Relaxed structures from a DFT study of SiBr2CH3 adsorbed on Si-terminated HfSi(210) (axes b < c < a)

They can include metastable forms and reference structures, such as a clean host or a free molecule. Learned potentials proposed many of the starting structures, and made any amorphous part.

A slab (Br2CH3Hf24Si25), relaxed in rev-vdW-DF2 with the first 20 atoms held:
55
Lattice="11.48 0 0 -4.7718 9.3161 0 0 0 22.5" pbc="T T F"
Si 0.788 1.233 6
Si 4.815 4.577 6
Si -1.598 5.891 6
Si 2.429 9.235 6
Hf 9.566 1.217 6.156
Hf 3.223 2.393 6.156
Hf 7.18 5.875 6.156
Hf 0.837 7.051 6.156
Hf 6.514 2.595 6.669
Hf 0.172 3.771 6.669
Hf 4.129 7.253 6.669
Hf -2.214 8.428 6.669
Si 4.923 0.411 6.825
Si 8.95 3.754 6.825
Si 2.537 5.069 6.825
Si 6.564 8.412 6.825
Si 2.329 3.303 8.543
Si 7.395 4.618 8.543
Si -0.057 7.961 8.543
Si 5.009 9.276 8.543
Hf -1.648 5.775 8.749
Hf 2.306 9.284 8.742
Hf 0.734 1.112 8.757
Hf 4.69 4.613 8.765
Hf 4.035 1.348 9.245
Hf 9.177 2.489 9.249
Hf 1.643 5.996 9.216
Hf 6.799 7.134 9.24
Si 0.071 3.764 9.344
Si -2.312 8.428 9.346
Si 6.459 2.528 9.415
Si 4.077 7.18 9.391
Hf 2.24 3.369 11.177
Hf 7.373 4.563 11.19
Hf -0.159 8.015 11.17
Si 2.529 7.966 11.215
Hf 4.974 9.195 11.205
Si -2.525 6.755 11.327
Si -0.143 2.102 11.354
Si 4.955 3.344 11.378
Hf 1.586 0.106 11.622
Hf -0.798 4.766 11.61
Hf 6.766 1.214 11.807
Hf 4.348 5.939 11.789
Si 9.06 2.613 12.024
Si 1.567 5.89 12.018
Si 6.703 7.214 12.028
Si 3.965 1.224 12.055
Si 4.481 8.993 13.775
Br 6.969 0.473 14.447
Br 4.105 6.627 14.499
C 10.147 0.272 15.328
H 10.256 1.366 15.269
H 6.379 9.135 15.334
H 9.626 0.007 16.258

A slab (Br2CH3Hf24Si25), relaxed in rev-vdW-DF2 with the first 20 atoms held:
55
Lattice="11.48 0 0 -4.7718 9.3161 0 0 0 22.5" pbc="T T F"
Si 0.788 1.233 6
Si 4.815 4.577 6
Si -1.598 5.891 6
Si 2.429 9.235 6
Hf 9.566 1.217 6.156
Hf 3.223 2.393 6.156
Hf 7.18 5.875 6.156
Hf 0.837 7.051 6.156
Hf 6.514 2.595 6.669
Hf 0.172 3.771 6.669
Hf 4.129 7.253 6.669
Hf -2.214 8.428 6.669
Si 4.923 0.411 6.825
Si 8.95 3.754 6.825
Si 2.537 5.069 6.825
Si 6.564 8.412 6.825
Si 2.329 3.303 8.543
Si 7.395 4.618 8.543
Si -0.057 7.961 8.543
Si 5.009 9.276 8.543
Hf 0.745 1.112 8.756
Hf 4.691 4.609 8.759
Hf -1.65 5.767 8.755
Hf 2.304 9.273 8.754
Hf 4.033 1.339 9.24
Hf 9.189 2.471 9.194
Hf 1.639 6.003 9.25
Hf 6.802 7.147 9.247
Si -2.304 8.42 9.349
Si 6.459 2.519 9.402
Si 0.074 3.78 9.395
Si 4.071 7.183 9.356
Hf 2.254 3.356 11.185
Hf 7.372 4.524 11.203
Hf -0.138 8.017 11.189
Hf 5.008 9.194 11.17
Si -0.109 2.083 11.327
Si 4.943 3.327 11.338
Si -2.527 6.744 11.32
Si 2.571 8.002 11.35
Hf 1.601 0.089 11.625
Hf 4.368 5.912 11.631
Hf 6.748 1.266 11.797
Hf -0.811 4.744 11.805
Si 9.103 2.476 11.892
Si 6.67 7.228 12.043
Si 3.971 1.222 12.057
Si 1.62 5.877 12.07
Si 7.538 4.319 13.82
Br 6.913 1.952 14.514
Br -1.508 4.617 14.505
H 5.736 5.005 15.364
C 6.833 5.106 15.386
H 7.087 6.177 15.391
H 7.215 4.638 16.304
